Relaxed crystal structures

Ni32Si32B (R3), no spin, relaxed in r2SCAN:
{"group": "R3", "cell": {"a": 12.754, "c": 15.343}, "sites": [["B", "3a", 0, 0, 0.3319], ["Ni", "3a", 0, 0, 0.0513], ["Ni", "3a", 0, 0, 0.5474], ["Ni", "9b", 0.3378, 0.1657, 0.2157], ["Ni", "9b", 0.1648, 0.3312, 0.3844], ["Ni", "9b", 0.8558, 0.0199, 0.3134], ["Ni", "9b", 0.2175, 0.181, 0.4834], ["Ni", "9b", 0.7153, 0.1844, 0.4837], ["Ni", "9b", 0.7173, 0.6878, 0.4816], ["Ni", "9b", 0.0513, 0.348, 0.65], ["Ni", "9b", 0.0509, 0.8532, 0.6502], ["Ni", "9b", 0.5471, 0.8432, 0.6517], ["Ni", "9b", 0.8815, 0.0151, 0.8158], ["Si", "3a", 0, 0, 0.2025], ["Si", "3a", 0, 0, 0.7008], ["Si", "9b", 0.3421, 0.17, 0.3693], ["Si", "9b", 0.1678, 0.3335, 0.5353], ["Si", "9b", 0.7801, 0.8122, 0.2654], ["Si", "9b", 0.1104, 0.9809, 0.426], ["Si", "9b", 0.617, 0.9822, 0.4322], ["Si", "9b", 0.6177, 0.4839, 0.4356], ["Si", "9b", 0.9486, 0.1473, 0.5989], ["Si", "9b", 0.9618, 0.6579, 0.5965], ["Si", "9b", 0.4487, 0.6475, 0.5996], ["Si", "9b", 0.7839, 0.8135, 0.766]]}
